Relaxed structures from a DFT study of these cases:
- As on Ga's site with added H near the interface of Al2O3 on As-terminated In0.5Ga0.5As(001)
- As on Ga's site near the interface of Al2O3 on As-terminated In0.5Ga0.5As(001)

They can include metastable forms and reference structures, such as a clean host or a free molecule. Learned potentials proposed many of the starting structures, and made any amorphous part.

A periodic cell (Al58As57Ga23H4In24O81), relaxed in r2SCAN:
247
Lattice="11.849 0 0 0 11.7451 0 -0.5169 -0.4714 31.2563" pbc="T T T"
As 0.93 0.724 0.21
As 7.94 2.052 0.245
As 4.109 4.657 0.18
As 8.111 7.719 0.245
As 10.625 4.797 0.392
H 5.21 5.683 0.399
As 0.648 6.465 0.489
As 3.466 9.337 0.63
As 9.593 9.678 0.63
In 5.785 8.685 1.548
In 11.787 2.727 1.558
Ga 2.64 11.449 1.596
Ga 8.514 -0.024 1.737
In 5.704 2.908 1.675
Ga 8.987 5.911 1.849
Ga 2.599 5.661 1.883
In 11.678 8.58 1.875
As 4.094 1.277 3.015
As 10.074 1.354 3.099
As 7.361 4.394 3.098
As 4.172 7.13 3.147
As 7.245 10.143 3.2
As 1.394 4.082 3.3
As 1.383 10.105 3.285
As 10.119 7.258 3.505
Ga 8.671 2.806 4.547
Ga 2.8 8.585 4.621
In 5.648 11.63 4.635
Ga 2.834 2.696 4.675
In 5.692 5.682 4.694
In 11.578 11.589 4.657
In 11.696 5.615 4.778
Ga 8.637 8.723 4.764
As 1.415 1.256 6.124
As 7.318 1.339 6.059
As 9.983 4.2 6.141
As 1.44 7.169 6.143
As 4.126 10.065 6.09
As 4.148 4.17 6.18
As 7.267 7.197 6.159
As 10.029 10.155 6.196
Ga 8.657 -0.108 7.589
In 5.754 2.72 7.643
In 11.636 2.74 7.562
Ga 2.77 5.694 7.589
Ga 8.644 5.72 7.604
In 11.65 8.626 7.609
Ga 2.758 11.482 7.553
In 5.705 8.666 7.653
As 4.183 1.123 9.008
As 1.286 4.317 9.017
As 10.037 1.32 9.066
As 7.288 4.269 9.11
As 4.112 7.145 9.084
As 10.014 7.19 9.077
As 1.4 10.095 9.089
As 7.336 10.155 9.076
In 11.667 -0.127 10.52
Ga 8.704 2.815 10.521
As 2.846 2.851 10.513
Ga 2.757 8.603 10.547
Ga 8.703 8.715 10.548
In 5.691 5.733 10.62
In 11.58 5.729 10.566
In 5.779 11.566 10.609
As 1.397 1.399 12.006
As 7.35 1.411 12.025
As 1.351 7.171 12.022
As 7.313 7.246 12.015
As 4.178 10.034 11.995
As 10.088 10.186 12.041
As 10.05 4.212 12.056
As 4.161 4.335 12.253
Ga 2.833 -0.151 13.315
Ga 8.657 5.735 13.421
Ga 8.766 -0.002 13.478
In -0.182 8.684 13.52
In -0.164 2.844 13.615
In 5.844 2.854 13.628
Ga 2.656 5.753 13.577
In 5.756 8.649 13.616
As 4.15 1.262 14.808
As 1.43 10.289 14.828
As 9.977 7.166 14.884
As 7.421 10.292 14.893
As 3.998 7.186 15.003
As 10.135 1.365 15.139
As 7.345 4.455 15.099
As 1.384 4.278 15.179
Ga 8.787 8.808 16.325
Ga 2.855 8.934 16.334
In 5.653 -0.174 16.387
Ga 2.787 2.539 16.426
Ga 8.735 2.965 16.484
In 11.523 5.822 16.514
In -0.096 -0.201 16.624
In 5.517 5.75 16.601
As 0.754 8.018 17.526
As 6.593 8.003 17.531
H 8.445 0.355 17.741
As 2.121 0.6 17.795
As 7.344 1.399 17.766
As 4.57 3.53 17.761
As 10.636 9.499 17.94
As 4.702 9.655 17.916
As 10.001 4.528 18.265
H 1.064 7.728 18.981
Al 3.015 3.97 19.444
O 9.607 -0.221 19.75
O 1.415 4.684 19.753
O 6.889 5.907 19.828
Al -0.157 3.767 19.873
Al 6.932 7.857 19.92
O 0.005 1.98 19.971
Al 8.644 5.722 19.982
Al 1.583 1.078 20.091
Al 7.472 1.766 20.195
O 6.955 9.623 20.205
O 4.508 0.377 20.323
O 8.785 7.496 20.405
Al 10.41 1.07 20.504
O 9.142 2.355 20.526
Al 8.333 10.69 20.526
O 3.829 5.179 20.563
Al 5.614 10.829 20.588
O 2.749 2.522 20.657
O 6.104 2.818 20.709
Al 4.505 1.987 20.769
O 7.118 0.185 20.933
Al 5.484 5.76 20.879
Al 2.137 5.86 21.043
O 5.462 7.526 21.088
O 1.15 -0.099 21.288
O 2.64 7.538 21.401
O 11.155 3.882 21.599
O 8.749 4.974 21.612
O 0.391 6.408 21.598
Al 9.856 8.262 21.661
O -0.295 8.912 21.839
O 9.14 9.889 21.883
Al 9.344 3.339 22.024
Al 4.151 8.333 22.006
O 4.737 10.05 22.001
O 10.508 0.758 22.283
O 6.248 5.146 22.41
Al 1.089 7.871 22.385
Al 0.664 10.42 22.372
O 4.422 2.677 22.501
Al 6.188 3.346 22.464
O 1.995 4.786 22.505
O 7.803 2.564 22.646
Al 0.193 5.01 22.634
Al 2.72 3.219 22.746
Al 7.933 5.916 22.926
O 9.302 7.178 22.989
O 1.945 9.412 23.03
Al 9.749 10.87 23.219
Al 11.421 1.862 23.341
O 1.248 2.439 23.306
Al 4.804 10.989 23.564
O 5.9 0.757 23.741
O 10.107 3.015 23.684
O 4.111 7.726 23.71
O 11.422 10.741 23.819
O 8.48 0.036 24.008
Al 7.48 1.493 24.017
O 3.542 0.525 24.108
O 1.24 7.312 24.085
O 7.103 7.082 24.22
O 6.125 3.159 24.312
O -0.398 5.184 24.32
Al 4.644 1.949 24.431
O 8.318 4.868 24.39
O 6.145 10.017 24.358
O 9.072 9.453 24.531
O 3.232 3.306 24.615
Al 8.823 7.731 24.623
Al 2.593 8.578 24.558
Al 5.406 7.193 24.775
O 3.779 9.977 24.84
Al 9.965 4.31 24.91
O -0.021 1.406 25.014
Al 7.724 10.457 24.953
Al 6.688 4.63 25.112
Al 1.535 2.396 25.209
O 5.128 5.488 25.262
Al 0.827 6.096 25.318
Al -0.121 -0.282 25.401
Al 3.031 -0.292 25.663
O 7.905 1.667 25.812
Al 3.614 4.622 25.803
O 2.486 5.904 25.933
O 1.368 10.74 25.928
O 9.584 6.967 25.953
Al 5.33 9.855 25.98
O 0.986 3.688 26.238
O 2.467 1.305 26.278
O 4.95 1.969 26.257
O 5.338 8.097 26.307
O 2.252 8.438 26.317
O 10.326 0.04 26.481
O 9.866 3.46 26.454
Al 9.536 1.669 26.602
O 7.119 10.259 26.588
Al 6.562 2.325 26.771
O 6.824 4.089 26.756
O 0.308 6.711 26.905
O 4.424 11.112 26.872
Al 10.595 7.551 27.241
O 11.158 9.248 27.259
Al 1.152 9.554 27.336
O 3.526 3.856 27.443
Al 3.51 2.035 27.531
Al 2.159 6.98 27.473
Al 1.111 3.655 27.975
Al 5.218 7.618 28.04
Al 10.637 10.82 27.989
O 3.848 6.523 28.243
Al 9.701 3.704 28.312
Al 6.765 4.845 28.348
Al 7.702 10.014 28.251
O 9.387 1.928 28.374
O 6.906 2.022 28.437
O 6.602 6.582 28.411
O 8.422 8.459 28.356
O 0.48 11.128 28.364
O 1.862 2.131 28.612
Al 4.76 11.214 28.639
O 11.363 4.103 28.683
O 1.694 5.296 28.689
O 1.783 8.441 28.657
O 9.059 11.109 28.719
O 8.473 4.913 28.757
O 10.353 6.756 28.831
O 4.713 9.155 28.777
O 4.462 1.335 28.894
Al 3.629 4.886 28.969
O 6.556 11.166 29.005
Al 8.45 6.855 29.087
Al 8.006 0.799 29.21
O 5.433 4.099 29.218
O 2.986 11.034 29.181
Al 1.563 0.457 29.343
Al -0.07 5.735 29.335
Al 3.069 9.27 29.582
Al 5.67 2.354 29.708
H 9.506 9.411 30.458

A periodic cell (Al58As57Ga23H4In24O81), relaxed in r2SCAN:
247
Lattice="11.849 0 0 0 11.7451 0 -0.5169 -0.4714 31.2563" pbc="T T T"
As 0.926 0.732 0.219
As 7.937 2.061 0.244
As 4.117 4.68 0.187
As 8.11 7.731 0.251
As 10.63 4.812 0.395
H 5.222 5.704 0.4
As 0.655 6.478 0.488
As 3.463 9.342 0.631
As 9.595 9.69 0.632
In 11.784 2.739 1.567
In 5.784 8.704 1.557
Ga 2.638 11.452 1.602
Ga 8.515 -0.013 1.741
In 5.701 2.922 1.672
Ga 2.606 5.679 1.89
Ga 8.995 5.926 1.853
In 11.683 8.592 1.873
As 4.096 1.284 3.011
As 10.066 1.366 3.112
As 7.364 4.404 3.094
As 4.173 7.153 3.16
As 7.248 10.158 3.209
As 1.398 4.097 3.302
As 1.381 10.111 3.3
As 10.126 7.276 3.509
Ga 8.646 2.81 4.555
Ga 2.79 8.587 4.645
In 5.648 11.645 4.641
Ga 2.828 2.695 4.669
In 5.713 5.71 4.691
In 11.572 11.598 4.668
In 11.7 5.63 4.779
Ga 8.645 8.738 4.774
As 1.409 1.272 6.124
As 7.3 1.349 6.093
As 4.161 4.186 6.15
As 9.95 4.236 6.12
As 4.133 10.072 6.096
As 1.442 7.161 6.177
As 7.276 7.221 6.174
As 10.026 10.168 6.215
In 11.594 2.783 7.529
Ga 8.66 -0.093 7.618
Ga 2.847 5.712 7.595
Ga 8.643 5.741 7.627
In 11.656 8.643 7.63
Ga 2.763 11.484 7.551
In 5.779 2.817 7.657
In 5.712 8.682 7.674
As 4.185 1.19 9.019
As 1.343 4.306 9.009
As 10.058 1.318 9.082
As 4.157 7.146 9.111
As 10.043 7.183 9.1
As 1.397 10.112 9.11
As 7.316 10.189 9.105
As 7.3 4.315 9.156
As 1.96 1.995 9.716
Ga 8.705 2.803 10.516
Ga 2.755 8.595 10.532
In 11.622 5.727 10.625
Ga 8.666 8.684 10.566
In 11.611 11.558 10.605
In 5.784 -0.136 10.697
In 5.616 5.657 10.726
As 1.393 1.363 12.041
As 3.975 4.099 12.002
As 1.404 7.165 12.048
As 7.289 7.211 12.016
As 4.188 10.013 11.998
As 7.356 1.457 12.075
As 10.049 4.207 12.056
As 10.031 10.125 12.078
Ga 2.879 -0.166 13.335
Ga 8.656 5.732 13.429
Ga 8.755 0 13.498
In 5.747 2.975 13.544
Ga 2.798 5.645 13.471
In -0.169 8.657 13.526
In -0.159 2.878 13.632
In 5.772 8.633 13.63
As 4.185 1.275 14.8
As 1.436 10.283 14.82
As 9.99 7.146 14.891
As 7.426 10.283 14.91
As 4.009 7.144 14.973
As 10.152 1.358 15.137
As 7.334 4.442 15.085
As 1.437 4.284 15.161
Ga 8.8 8.792 16.327
Ga 2.861 8.895 16.299
In 5.648 -0.182 16.386
Ga 2.79 2.519 16.415
Ga 8.723 2.953 16.468
In 11.553 5.795 16.501
In -0.078 -0.209 16.629
In 5.53 5.74 16.6
As 0.768 8 17.512
As 6.597 7.994 17.526
H 8.451 0.342 17.741
As 2.136 0.587 17.801
As 7.348 1.383 17.764
As 4.569 3.517 17.765
As 10.654 9.485 17.936
As 4.689 9.633 17.893
As 10.001 4.525 18.252
H 1.099 7.718 18.965
Al 3.012 3.971 19.439
O 9.612 -0.229 19.748
O 1.412 4.683 19.751
O 6.889 5.908 19.827
Al -0.16 3.764 19.865
Al 6.93 7.858 19.915
O 0.006 1.976 19.968
Al 8.645 5.722 19.975
Al 1.583 1.074 20.091
Al 7.476 1.764 20.189
O 6.951 9.627 20.201
O 4.516 0.38 20.319
O 8.785 7.497 20.402
Al 10.411 1.065 20.501
O 9.145 2.35 20.524
Al 8.335 10.687 20.523
O 3.828 5.18 20.56
Al 5.62 10.835 20.598
O 2.746 2.523 20.668
O 6.113 2.82 20.704
Al 4.51 1.995 20.752
O 7.125 0.186 20.938
Al 5.484 5.76 20.876
Al 2.136 5.859 21.04
O 5.462 7.527 21.087
O 1.15 -0.1 21.292
O 2.639 7.537 21.404
O 11.155 3.879 21.594
O 8.751 4.973 21.606
O 0.391 6.407 21.598
Al 9.856 8.261 21.659
O -0.296 8.911 21.843
O 9.138 9.886 21.883
Al 9.345 3.338 22.019
Al 4.151 8.333 22.005
O 4.737 10.051 22.003
O 10.507 0.754 22.282
O 6.249 5.146 22.408
Al 1.088 7.869 22.388
Al 0.662 10.418 22.374
O 4.427 2.675 22.495
Al 6.19 3.345 22.46
O 1.994 4.78 22.5
O 7.805 2.565 22.645
Al 0.193 5.007 22.629
Al 2.718 3.208 22.721
Al 7.934 5.915 22.92
O 9.3 7.177 22.988
O 1.942 9.411 23.034
Al 9.748 10.868 23.218
Al 11.421 1.86 23.337
O 1.249 2.434 23.301
Al 4.803 10.99 23.566
O 5.9 0.756 23.744
O 10.108 3.013 23.679
O 4.112 7.729 23.711
O 11.42 10.741 23.822
O 8.479 0.035 24.009
Al 7.48 1.493 24.014
O 3.541 0.526 24.107
O 1.243 7.306 24.087
O 7.102 7.077 24.223
O 6.126 3.16 24.311
O -0.398 5.182 24.316
Al 4.643 1.952 24.425
O 8.321 4.868 24.385
O 6.143 10.015 24.359
O 9.069 9.451 24.532
O 3.232 3.306 24.608
Al 8.821 7.729 24.622
Al 2.593 8.576 24.558
Al 5.405 7.195 24.776
O 3.777 9.979 24.842
Al 9.965 4.307 24.903
O -0.023 1.411 25.014
Al 7.723 10.457 24.953
Al 6.689 4.634 25.106
Al 1.538 2.401 25.201
O 5.127 5.489 25.261
Al 0.831 6.085 25.318
Al -0.12 -0.277 25.4
Al 3.029 -0.289 25.662
O 7.907 1.67 25.809
Al 3.614 4.62 25.798
O 2.492 5.907 25.934
O 1.366 10.745 25.933
O 9.582 6.968 25.955
Al 5.326 9.857 25.981
O 0.99 3.697 26.231
O 2.465 1.309 26.276
O 4.949 1.972 26.255
O 5.336 8.099 26.309
O 2.25 8.442 26.318
O 9.867 3.462 26.45
O 10.327 0.041 26.482
Al 9.537 1.67 26.599
O 7.116 10.263 26.589
Al 6.562 2.33 26.763
O 6.825 4.094 26.752
O 0.311 6.707 26.905
O 4.42 11.115 26.875
Al 10.601 7.548 27.237
O 11.157 9.248 27.26
Al 1.151 9.556 27.337
O 3.523 3.857 27.442
Al 3.51 2.037 27.528
Al 2.162 6.984 27.47
Al 1.112 3.658 27.97
Al 5.218 7.622 28.042
Al 10.634 10.821 27.988
O 3.848 6.528 28.245
Al 9.701 3.708 28.305
Al 6.765 4.847 28.346
Al 7.697 10.02 28.253
O 9.387 1.932 28.372
O 6.905 2.025 28.43
O 6.601 6.582 28.415
O 8.411 8.465 28.367
O 0.476 11.127 28.371
O 1.858 2.132 28.611
Al 4.758 11.218 28.64
O 11.363 4.106 28.679
O 1.696 5.294 28.692
O 1.783 8.444 28.657
O 9.057 11.114 28.718
O 8.473 4.915 28.757
O 10.352 6.759 28.83
O 4.712 9.159 28.78
O 4.46 1.339 28.894
Al 3.628 4.89 28.966
O 6.553 11.173 29.008
Al 8.448 6.859 29.087
Al 8.007 0.806 29.205
O 5.431 4.101 29.216
O 2.984 11.038 29.185
Al 1.56 0.46 29.345
Al -0.07 5.737 29.332
Al 3.068 9.274 29.583
Al 5.671 2.356 29.7
H 9.502 9.426 30.46

A periodic cell (Al58As57Ga23H4In24O81), relaxed in r2SCAN:
247
Lattice="11.849 0 0 0 11.7451 0 -0.5169 -0.4714 31.2563" pbc="T T T"
As 0.941 0.753 0.215
As 7.946 2.075 0.235
As 4.143 4.714 0.203
As 8.125 7.745 0.253
As 10.662 4.849 0.4
H 5.249 5.741 0.388
As 0.684 6.515 0.492
As 3.483 9.371 0.636
As 9.608 9.706 0.637
In 11.822 2.77 1.557
In 5.807 8.727 1.55
Ga 2.663 11.492 1.593
Ga 8.529 0.012 1.743
In 5.736 2.955 1.686
Ga 2.635 5.725 1.902
Ga 9.016 5.951 1.857
In 11.702 8.62 1.886
As 4.121 1.318 3.014
As 10.105 1.392 3.095
As 7.406 4.43 3.114
As 4.203 7.2 3.179
As 7.265 10.176 3.21
As 1.43 4.127 3.3
As 1.405 10.159 3.289
As 10.145 7.293 3.516
In 5.672 -0.071 4.639
Ga 8.732 2.848 4.563
Ga 2.83 8.676 4.648
Ga 2.87 2.742 4.675
In 5.732 5.729 4.697
In 11.589 11.621 4.67
In 11.733 5.655 4.779
Ga 8.662 8.757 4.776
As 7.388 1.351 6.044
As 1.433 1.298 6.117
As 1.454 7.248 6.127
As 4.144 10.163 6.148
As 4.188 4.21 6.171
As 10.053 4.234 6.176
As 7.302 7.233 6.176
As 10.049 10.182 6.218
Ga 2.799 5.783 7.539
Ga 8.694 -0.081 7.626
In 11.667 2.72 7.613
In 5.841 2.752 7.598
Ga 8.688 5.75 7.618
In 11.674 8.669 7.643
Ga 2.713 11.553 7.617
In 5.73 8.71 7.659
As 4.2 1.246 9.05
As 1.377 4.356 9.003
As 10.081 1.303 9.123
As 7.337 4.298 9.108
As 4.141 7.188 9.079
As 10.059 7.193 9.105
As 1.382 10.143 9.144
As 7.33 10.2 9.104
As 3.58 3.558 9.787
Ga 8.74 2.834 10.519
Ga 2.777 8.634 10.541
In 11.594 5.698 10.635
In 5.747 5.788 10.618
Ga 8.715 8.73 10.566
In 5.758 -0.16 10.69
In -0.118 -0.059 10.69
As 1.541 1.53 11.886
As 7.389 1.408 12.029
As 1.358 7.188 12.019
As 7.342 7.263 12.041
As 4.134 10.055 12.041
As 10.079 4.157 12.105
As 4.126 4.277 12.116
As 10.087 10.176 12.054
Ga 2.672 -0.112 13.274
Ga 8.661 5.695 13.421
Ga 8.763 -0.033 13.506
Ga 2.585 5.671 13.536
In -0.209 8.658 13.536
In -0.111 2.644 13.568
In 5.79 2.773 13.589
In 5.73 8.64 13.619
As 4.097 1.21 14.793
As 1.417 10.238 14.842
As 3.994 7.087 14.946
As 9.957 7.129 14.893
As 7.397 10.269 14.908
As 7.296 4.406 15.056
As 10.121 1.324 15.169
As 1.333 4.206 15.152
Ga 2.833 8.84 16.288
Ga 8.769 8.773 16.329
In 5.598 -0.213 16.382
Ga 2.773 2.519 16.414
Ga 8.683 2.911 16.466
In 11.508 5.767 16.497
In 5.507 5.702 16.596
In -0.105 11.489 16.641
As 0.741 7.951 17.523
As 6.57 7.961 17.515
H 8.401 0.311 17.734
As 2.112 0.58 17.796
As 7.298 1.353 17.771
As 4.552 3.493 17.772
As 4.652 9.584 17.877
As 10.626 9.44 17.953
As 9.964 4.498 18.249
H 1.061 7.656 18.976
Al 2.995 3.96 19.44
O 9.601 -0.237 19.739
O 1.394 4.672 19.748
O 6.868 5.897 19.825
Al -0.179 3.753 19.859
Al 6.911 7.848 19.908
O -0.009 1.967 19.968
Al 8.623 5.71 19.971
Al 1.568 1.064 20.087
Al 7.462 1.748 20.193
O 6.935 9.622 20.182
O 4.519 0.369 20.312
O 8.763 7.486 20.402
Al 10.397 1.055 20.498
O 9.13 2.338 20.522
Al 8.328 10.673 20.515
O 3.811 5.172 20.557
Al 5.622 10.832 20.618
Al 4.499 1.985 20.748
O 2.734 2.511 20.667
O 6.102 2.809 20.705
Al 5.466 5.754 20.878
O 7.125 0.172 20.955
Al 2.12 5.852 21.037
O 5.448 7.522 21.086
O 1.142 -0.11 21.291
O 2.628 7.528 21.407
O 11.138 3.875 21.587
O 8.734 4.963 21.602
O 0.378 6.401 21.597
Al 9.846 8.249 21.653
O -0.307 8.903 21.846
O 9.127 9.874 21.877
Al 9.333 3.33 22.015
Al 4.138 8.327 22.007
O 4.73 10.045 22.009
O 10.496 0.742 22.278
O 6.234 5.139 22.407
Al 1.077 7.859 22.393
Al 0.654 10.409 22.374
O 4.416 2.665 22.492
Al 6.178 3.338 22.459
O 1.979 4.769 22.494
O 7.794 2.557 22.645
Al 0.179 4.998 22.624
Al 2.706 3.198 22.717
Al 7.923 5.909 22.916
O 9.293 7.166 22.985
O 1.933 9.402 23.037
Al 9.738 10.855 23.215
Al 11.41 1.847 23.336
O 1.238 2.422 23.3
Al 4.794 10.982 23.573
O 5.891 0.749 23.745
O 10.099 3.003 23.673
O 4.104 7.723 23.712
O 11.413 10.737 23.821
O 8.473 0.024 24.007
Al 7.473 1.482 24.011
O 3.532 0.519 24.108
O 1.236 7.295 24.09
O 7.095 7.071 24.22
O 6.114 3.155 24.31
O 11.441 5.173 24.312
Al 4.633 1.947 24.424
O 8.312 4.861 24.38
O 6.136 10.008 24.362
O 9.063 9.441 24.527
O 3.222 3.301 24.605
Al 8.817 7.719 24.62
Al 2.585 8.567 24.561
Al 5.399 7.189 24.776
O 3.769 9.971 24.845
Al 9.956 4.299 24.896
O -0.035 1.408 25.019
Al 7.717 10.447 24.954
Al 6.681 4.628 25.103
Al 1.529 2.398 25.199
O 5.122 5.484 25.261
Al 0.827 6.065 25.319
Al -0.128 -0.283 25.4
Al 3.022 -0.293 25.664
O 7.901 1.665 25.803
Al 3.609 4.615 25.797
O 2.491 5.905 25.935
O 1.359 10.742 25.935
O 9.576 6.962 25.955
Al 5.321 9.85 25.984
O 0.985 3.703 26.225
O 2.458 1.307 26.274
O 4.941 1.971 26.254
O 5.333 8.091 26.31
O 2.243 8.439 26.321
O 9.863 3.456 26.443
O 10.317 0.031 26.479
Al 9.532 1.664 26.593
O 7.111 10.257 26.591
O 6.823 4.09 26.75
Al 6.557 2.326 26.758
O 0.308 6.698 26.902
O 4.418 11.115 26.872
Al 10.6 7.539 27.235
O 11.152 9.24 27.26
Al 1.145 9.553 27.341
O 3.517 3.855 27.442
Al 3.505 2.035 27.527
Al 2.156 6.98 27.471
Al 1.109 3.66 27.966
Al 5.215 7.617 28.043
Al 10.626 10.812 27.986
O 3.843 6.525 28.247
Al 9.698 3.705 28.295
Al 6.762 4.842 28.345
Al 7.691 10.016 28.256
O 9.384 1.929 28.365
O 6.901 2.018 28.423
O 6.598 6.577 28.42
O 8.405 8.463 28.369
O 0.465 11.124 28.371
O 1.853 2.132 28.604
Al 4.753 11.217 28.638
O 11.358 4.102 28.675
O 1.692 5.288 28.697
O 1.778 8.44 28.661
O 9.051 11.11 28.718
O 8.47 4.907 28.759
O 10.348 6.754 28.83
O 4.709 9.156 28.776
O 4.454 1.337 28.895
Al 3.623 4.888 28.969
O 6.548 11.171 29.009
Al 8.447 6.856 29.089
Al 8.005 0.804 29.202
O 5.428 4.094 29.211
O 2.976 11.034 29.171
Al 1.555 0.46 29.336
Al -0.079 5.729 29.345
Al 3.065 9.273 29.58
Al 5.672 2.351 29.696
H 9.523 9.436 30.466

A periodic cell (Al58As57Ga23H4In24O81, charge +1, net moment 1 μB), relaxed in r2SCAN:
247
Lattice="11.849 0 0 0 11.7451 0 -0.5169 -0.4714 31.2563" pbc="T T T"
As 0.925 0.732 0.221
As 7.946 2.064 0.246
As 4.118 4.689 0.194
As 8.108 7.732 0.252
As 10.632 4.821 0.397
H 5.221 5.715 0.405
As 0.655 6.484 0.484
As 3.462 9.345 0.634
As 9.592 9.692 0.629
In 5.789 8.713 1.543
In 11.786 2.744 1.557
Ga 2.642 11.458 1.596
Ga 8.514 -0.008 1.732
In 5.705 2.927 1.66
Ga 2.603 5.688 1.886
Ga 8.996 5.933 1.853
In 11.685 8.601 1.861
As 4.099 1.293 3.005
As 10.07 1.37 3.105
As 7.368 4.406 3.088
As 4.172 7.164 3.155
As 7.25 10.163 3.203
As 1.398 4.101 3.297
As 1.383 10.118 3.295
As 10.13 7.288 3.503
Ga 8.653 2.814 4.542
Ga 2.791 8.598 4.635
In 5.652 11.653 4.624
Ga 2.83 2.699 4.656
In 5.715 5.716 4.67
In 11.577 11.606 4.658
In 11.702 5.64 4.761
Ga 8.648 8.749 4.759
As 1.414 1.279 6.125
As 7.309 1.349 6.082
As 4.164 4.193 6.134
As 9.96 4.242 6.109
As 4.133 10.089 6.085
As 1.44 7.17 6.168
As 7.278 7.226 6.155
As 10.031 10.175 6.206
In 11.604 2.795 7.519
Ga 2.767 11.495 7.546
Ga 8.669 -0.087 7.606
In 5.78 2.816 7.622
Ga 2.848 5.716 7.564
Ga 8.655 5.755 7.592
In 5.719 8.698 7.638
In 11.659 8.655 7.616
As 4.2 1.202 9.015
As 1.356 4.322 9.004
As 10.068 1.33 9.074
As 7.323 4.303 9.113
As 4.14 7.172 9.072
As 10.042 7.19 9.08
As 1.402 10.121 9.107
As 7.321 10.188 9.086
As 1.987 2.021 9.735
Ga 8.711 2.805 10.506
Ga 2.754 8.603 10.527
Ga 8.673 8.691 10.544
In 5.69 5.735 10.597
In 11.6 5.719 10.598
In 11.621 11.573 10.595
In 5.781 -0.154 10.671
As 7.368 1.426 12.043
As 10.046 4.202 12.047
As 1.359 7.179 12.021
As 7.306 7.225 12.024
As 4.186 10.01 11.989
As 1.4 1.373 12.052
As 10.029 10.134 12.058
As 4.176 4.338 12.204
Ga 2.865 -0.185 13.324
Ga 8.658 5.717 13.42
Ga 8.754 -0.016 13.494
Ga 2.64 5.71 13.54
In -0.203 8.662 13.519
In -0.188 2.86 13.632
In 5.82 2.853 13.615
In 5.764 8.64 13.622
As 4.158 1.246 14.809
As 1.413 10.277 14.803
As 9.969 7.145 14.888
As 7.411 10.285 14.907
As 4.013 7.138 14.96
As 10.132 1.346 15.143
As 7.342 4.443 15.091
As 1.386 4.268 15.177
Ga 8.776 8.787 16.324
Ga 2.839 8.898 16.279
In 5.638 -0.19 16.409
Ga 2.786 2.517 16.422
Ga 8.717 2.94 16.493
In 11.517 5.801 16.517
In -0.097 -0.222 16.625
In 5.513 5.726 16.602
As 0.754 7.998 17.504
As 6.581 7.981 17.514
As 4.565 3.518 17.749
H 8.438 0.334 17.752
As 2.121 0.572 17.783
As 7.334 1.375 17.786
As 10.634 9.478 17.93
As 4.66 9.605 17.871
As 9.99 4.512 18.257
H 1.093 7.726 18.955
Al 3.017 3.964 19.441
O 9.62 -0.229 19.739
O 1.414 4.678 19.747
O 6.88 5.91 19.82
Al -0.155 3.759 19.87
Al 6.924 7.861 19.912
O 0.009 1.974 19.958
Al 8.633 5.722 19.978
Al 1.582 1.068 20.081
Al 7.474 1.764 20.223
O 6.948 9.637 20.178
O 4.542 0.363 20.305
O 8.779 7.498 20.396
Al 10.415 1.064 20.502
O 9.148 2.351 20.522
Al 8.348 10.682 20.517
O 2.757 2.5 20.617
O 3.828 5.176 20.554
Al 5.649 10.843 20.648
O 6.093 2.809 20.71
Al 4.5 1.97 20.774
Al 5.479 5.764 20.878
O 7.148 0.181 20.97
Al 2.137 5.855 21.039
O 5.461 7.534 21.084
O 1.154 -0.108 21.28
O 2.642 7.532 21.404
O 11.154 3.88 21.592
O 8.744 4.971 21.604
O 0.392 6.404 21.594
Al 9.858 8.254 21.658
O -0.294 8.907 21.84
O 9.14 9.879 21.877
Al 9.345 3.338 22.02
Al 4.148 8.333 22.013
O 4.745 10.05 22.02
O 10.512 0.753 22.279
O 6.243 5.145 22.404
Al 1.089 7.865 22.389
Al 0.665 10.415 22.37
O 4.408 2.67 22.5
Al 6.179 3.346 22.463
O 1.994 4.779 22.501
O 7.797 2.562 22.634
Al 0.191 5.008 22.631
Al 2.72 3.224 22.781
Al 7.929 5.913 22.924
O 9.299 7.172 22.985
O 1.947 9.407 23.032
Al 9.746 10.855 23.221
Al 11.417 1.856 23.345
O 1.246 2.433 23.317
Al 4.801 10.985 23.585
O 5.898 0.756 23.738
O 10.104 3.012 23.678
O 4.112 7.725 23.715
O 11.422 10.739 23.818
O 8.481 0.032 24.007
Al 7.481 1.489 24.009
O 3.541 0.522 24.12
O 1.241 7.304 24.088
O 7.102 7.079 24.22
O 6.121 3.159 24.31
O -0.398 5.179 24.319
Al 4.645 1.944 24.439
O 8.316 4.863 24.384
O 6.145 10.018 24.372
O 9.07 9.449 24.527
O 3.233 3.307 24.625
Al 8.822 7.727 24.621
Al 2.592 8.573 24.563
Al 5.407 7.193 24.781
Al 9.962 4.307 24.905
O 3.777 9.973 24.851
O -0.033 1.405 25.023
Al 7.727 10.458 24.962
Al 6.687 4.628 25.113
Al 1.525 2.391 25.221
O 5.129 5.488 25.267
Al 0.827 6.085 25.323
Al -0.126 -0.288 25.402
Al 3.027 -0.296 25.674
O 7.906 1.667 25.805
Al 3.617 4.623 25.813
O 2.488 5.903 25.939
O 1.363 10.74 25.935
O 9.583 6.965 25.952
Al 5.331 9.853 25.993
O 0.985 3.691 26.243
O 2.464 1.304 26.286
O 4.951 1.966 26.261
O 5.34 8.094 26.315
O 2.247 8.437 26.321
O 9.866 3.458 26.449
O 10.32 0.03 26.482
Al 9.539 1.665 26.596
O 7.121 10.262 26.598
Al 6.566 2.322 26.768
O 6.825 4.086 26.757
O 0.308 6.702 26.912
O 4.422 11.111 26.882
Al 10.596 7.546 27.239
O 11.156 9.244 27.261
Al 1.148 9.551 27.341
O 3.527 3.853 27.45
Al 3.51 2.033 27.537
Al 2.161 6.98 27.475
Al 1.109 3.653 27.982
Al 5.22 7.617 28.047
Al 10.633 10.815 27.991
O 3.849 6.523 28.248
Al 9.701 3.703 28.302
Al 7.699 10.015 28.261
O 9.389 1.926 28.369
O 6.909 2.019 28.434
Al 6.765 4.84 28.351
O 6.602 6.576 28.421
O 8.412 8.46 28.368
O 0.474 11.123 28.374
O 1.86 2.129 28.62
Al 4.76 11.214 28.648
O 11.36 4.103 28.686
O 1.697 5.289 28.699
O 1.781 8.438 28.662
O 9.059 11.108 28.727
O 8.473 4.908 28.761
O 10.348 6.756 28.831
O 4.713 9.154 28.786
O 4.461 1.334 28.901
Al 3.628 4.887 28.972
O 6.555 11.169 29.016
Al 8.447 6.852 29.086
Al 8.011 0.801 29.207
O 5.432 4.095 29.224
O 2.983 11.034 29.189
Al 1.56 0.455 29.346
Al -0.071 5.738 29.327
Al 3.067 9.27 29.582
Al 5.675 2.35 29.701
H 9.494 9.425 30.456
